Relaxed surfaces of AlSiNC (Pmc21)

Miller indices refer to the conventional cell with roughly a = 3.1 Å, b = 10.7 Å, c = 5.0 Å. A slab's termination, or an adsorbate's site, needn't be the most stable one. Unless it was free, the lattice is the bulk crystal's, which may come from another functional.

A (010) slab (4 Al, 4 C, 4 N and 4 Si atoms), relaxed in r2SCAN:
16
Lattice="3.0867 0 0 0 5.0302 0 0 0 22.8799" pbc="T T F"
C 1.543 3.264 7.154
Si 1.543 4.985 7.245
C 0 0.749 7.768
Si 0 2.599 7.815
N 0 3.045 9.629
Al 0 4.965 9.664
Al 1.543 2.436 10.522
N 1.543 0.532 10.569
N 1.543 3.047 12.311
Al 1.543 4.951 12.358
Al 0 2.45 13.216
N 0 0.53 13.251
Si 0 0.084 15.065
C 0 3.264 15.112
Si 1.543 2.47 15.635
C 1.543 0.749 15.726

A (120) slab (16 Al, 16 C, 16 N and 16 Si atoms), relaxed in r2SCAN:
64
Lattice="5.0302 0 0 0 12.3539 0 0 0 22.8948" pbc="T T F"
C 0.708 9.22 7.036
N 0.596 0.037 7.077
N 0.613 3.14 7.094
C 0.732 6.144 7.064
Al 2.388 3.109 7.232
Al 2.347 12.339 7.205
Si 2.45 6.188 7.266
Si 2.401 9.247 7.259
N 3.108 1.521 7.834
Al 5.008 1.579 7.81
Si 0.079 4.623 7.82
Si 0.104 7.69 7.808
Al 0.006 10.823 7.798
N 3.11 10.764 7.83
C 3.251 4.683 7.889
C 3.241 7.745 7.881
C 0.666 7.672 9.65
N 0.555 1.601 9.701
Al 2.479 1.552 9.697
C 0.673 4.603 9.655
Si 2.561 4.652 9.7
Si 2.515 7.713 9.695
N 0.544 10.844 9.694
Al 2.429 10.784 9.684
Al 4.968 0.029 10.547
Si 0.029 3.1 10.547
Si 0.062 6.158 10.54
N 3.067 9.213 10.524
Al 5.005 9.263 10.543
N 3.066 12.32 10.524
C 3.196 3.143 10.576
C 3.191 6.211 10.571
C 0.676 3.058 12.324
C 0.681 6.126 12.318
Si 2.544 6.169 12.348
Al 2.452 9.24 12.348
Al 2.49 0.006 12.351
N 0.552 0.056 12.37
Si 2.578 3.111 12.355
N 0.55 9.303 12.371
Si 0 1.556 13.2
C 3.181 1.597 13.245
Si 0.046 4.617 13.195
C 3.188 4.666 13.24
N 3.07 7.668 13.194
Al 4.994 7.717 13.198
N 3.059 10.779 13.201
Al 4.944 10.839 13.211
C 0.726 1.524 15.014
C 0.736 4.586 15.006
Si 2.619 1.579 15.087
Si 2.594 4.646 15.075
N 0.593 7.748 15.061
Al 2.493 7.69 15.085
Al 2.521 10.8 15.096
N 0.595 10.859 15.064
Si 4.916 0.022 15.636
Si 4.965 3.081 15.629
Al 4.903 6.16 15.663
Al 4.862 9.284 15.69
C 3.247 3.125 15.83
N 3.128 6.129 15.8
N 3.111 9.232 15.818
C 3.223 0.049 15.858

A (100) slab (16 Al, 16 C, 16 N and 16 Si atoms), relaxed in r2SCAN with the first 32 atoms held:
64
Lattice="5.0302 0 0 0 10.7009 0 0 0 24.7234" pbc="T T F"
N 3.072 0.851 10.047
Al 4.97 0.919 10.047
C 0.672 4.419 10.047
Si 2.57 4.48 10.047
Si 0.054 6.221 10.047
C 3.187 6.282 10.047
Al 2.455 9.781 10.047
N 0.557 9.85 10.047
N 0.558 1.845 11.59
Al 2.492 1.792 11.59
Si 0.021 3.579 11.59
C 3.191 3.63 11.59
C 0.676 7.071 11.59
Si 2.536 7.122 11.59
N 3.073 8.856 11.59
Al 5.007 8.909 11.59
N 3.072 0.851 13.133
Al 4.97 0.919 13.133
C 0.672 4.419 13.133
Si 2.57 4.48 13.133
Si 0.054 6.221 13.133
C 3.187 6.282 13.133
Al 2.455 9.781 13.133
N 0.557 9.85 13.133
N 0.558 1.845 14.677
Al 2.492 1.792 14.677
Si 0.021 3.579 14.677
C 3.191 3.63 14.677
C 0.676 7.071 14.677
Si 2.536 7.122 14.677
N 3.073 8.856 14.677
Al 5.007 8.909 14.677
N 3.14 0.842 6.981
C 0.736 4.448 6.998
C 3.251 6.253 6.998
N 0.625 9.859 6.981
Al 4.91 0.773 7.102
Al 2.394 9.928 7.102
Si 2.468 4.656 7.207
Si 4.983 6.045 7.207
Al 2.509 1.778 8.444
Al 5.024 8.923 8.444
N 0.579 1.847 8.482
Si 0.045 3.56 8.465
C 3.216 3.6 8.494
C 0.701 7.101 8.494
Si 2.56 7.141 8.465
N 3.094 8.853 8.482
N 3.075 0.847 16.243
C 0.707 4.433 16.231
C 3.222 6.268 16.231
N 0.56 9.854 16.243
Al 4.972 0.911 16.266
Si 2.604 4.483 16.272
Si 0.089 6.217 16.272
Al 2.457 9.79 16.266
Si 4.943 3.399 17.53
Si 2.428 7.302 17.53
Al 2.415 1.955 17.595
Al 4.93 8.746 17.595
N 0.619 1.859 17.719
N 3.134 8.841 17.719
C 3.248 3.621 17.765
C 0.733 7.08 17.765

A (160) slab (28 Al, 28 C, 28 N and 28 Si atoms), relaxed in r2SCAN:
112
Lattice="5.0302 0 0 0 21.3893 0 0 0 23.2938" pbc="T T F"
C 0.729 19.601 6.95
N 3.111 1.794 7.002
N 3.104 7.111 6.981
C 0.75 14.221 7.022
N 0.599 3.573 7.063
N 0.615 8.916 7.116
C 3.269 12.491 7.078
C 3.277 17.881 7.119
Al 4.877 1.948 7.188
Al 2.372 3.416 7.176
Al 4.857 7.306 7.237
Al 2.406 8.763 7.192
Si 5.004 12.635 7.23
Si 2.476 14.077 7.238
Si 5.016 18.011 7.22
Si 2.429 19.424 7.244
Al 2.461 0.894 8.471
N 3.086 4.449 8.529
Al 4.981 4.482 8.531
Al 2.5 6.233 8.509
Si 0.049 9.801 8.525
C 0.704 11.546 8.522
Si 2.591 11.57 8.537
Si 0.076 15.141 8.488
C 0.707 16.893 8.477
Si 2.561 16.919 8.505
N 3.076 20.489 8.5
Al 5.006 20.517 8.495
N 0.559 0.914 8.571
N 0.57 6.264 8.606
C 3.219 9.829 8.597
C 3.213 15.17 8.56
C 0.673 14.244 10.05
N 3.065 1.752 10.067
Al 4.965 1.804 10.13
Al 2.494 3.567 10.118
Si 0.027 7.138 10.127
C 3.194 7.152 10.145
C 0.676 8.899 10.077
Si 2.575 8.914 10.125
Si 0.059 12.475 10.095
C 3.191 12.488 10.129
Si 2.533 14.246 10.101
N 3.063 17.78 10.059
Al 4.998 17.828 10.093
N 0.543 19.641 10.122
Al 2.446 19.59 10.095
N 0.556 3.603 10.152
Al 2.491 0.896 11.649
C 0.681 6.217 11.619
Si 0.064 9.793 11.632
C 0.683 11.556 11.591
Si 2.542 11.582 11.639
N 3.071 15.12 11.592
Al 5.006 15.148 11.645
Al 2.449 16.918 11.629
N 3.066 20.474 11.621
N 0.556 0.924 11.702
Si 0.027 4.462 11.654
C 3.198 4.488 11.703
Si 2.579 6.251 11.661
C 3.196 9.827 11.675
N 0.55 16.959 11.673
Al 4.964 20.516 11.665
C 0.679 8.892 13.149
N 3.071 12.441 13.142
Si 0.018 1.798 13.193
C 3.188 1.8 13.244
C 0.675 3.556 13.165
Si 2.574 3.569 13.199
Si 0.06 7.13 13.169
C 3.192 7.145 13.217
Si 2.542 8.906 13.167
Al 5.009 12.477 13.176
Al 2.45 14.24 13.164
N 0.549 14.292 13.227
N 3.059 17.792 13.172
Al 4.961 17.843 13.199
Al 2.483 19.606 13.201
N 0.548 19.653 13.235
C 0.698 0.874 14.734
C 0.704 6.215 14.697
N 3.085 9.78 14.688
N 3.074 15.13 14.723
Si 2.591 0.903 14.806
Si 0.076 4.474 14.756
C 3.219 4.499 14.772
Si 2.564 6.243 14.769
Al 5.015 9.811 14.785
N 0.571 11.595 14.765
Al 2.466 11.562 14.763
Al 4.976 15.15 14.822
N 0.561 16.944 14.794
Al 2.491 16.917 14.798
Si 0.046 20.514 14.788
C 3.222 20.54 14.816
Si 4.944 18.009 16.05
Si 4.991 1.967 16.056
Si 2.489 3.409 16.063
Al 4.921 7.281 16.102
Al 2.342 8.738 16.056
Al 4.887 12.628 16.118
Al 2.362 14.096 16.106
Si 2.501 19.422 16.074
C 0.754 3.553 16.215
N 3.13 7.128 16.178
N 3.114 12.471 16.231
C 0.762 19.552 16.175
C 3.265 1.823 16.271
N 0.589 8.933 16.313
N 0.596 14.25 16.292
C 3.244 17.832 16.344
